Relaxed structures: Ni3Sn with Ag on 4 of 18 Ni sites and Pb on 1 of 6 Sn sites

The cell and atoms relaxed within their starting symmetry. The learned potential PET-MAD chose the sites of any additives.

The crystal (Ag4Ni14PbSn5), relaxed in r2SCAN:
24
Lattice="6.9269 0.0619 0.0778 0.6659 6.947 0.0058 0.6866 0.5613 6.9892" pbc="T T T"
Ni 5.906 6.486 0.503
Ni 6.549 1.719 0.635
Ni 2.15 2.941 0.63
Sn 3.486 5.323 0.576
Pb 6.841 4.293 1.589
Ni 1.336 6.535 1.647
Ni 3.052 0.718 1.731
Ni 4.467 2.979 1.707
Sn 5.377 0.82 2.85
Ag 1.043 1.904 2.861
Ni 4.798 5.553 2.897
Ag 2.558 4.202 2.999
Ag 5.721 3.357 4.093
Ni 3.453 2.036 4.214
Sn 2.905 6.751 4.222
Ag 7.247 5.665 4.25
Ni 5.224 6.844 5.337
Ni 6.968 1.078 5.41
Ni 3.778 4.56 5.372
Sn 1.443 3.289 5.495
Ni 6.128 4.588 6.414
Ni 1.756 5.85 6.403
Ni 2.369 1.114 6.544
Sn 4.797 2.237 6.495
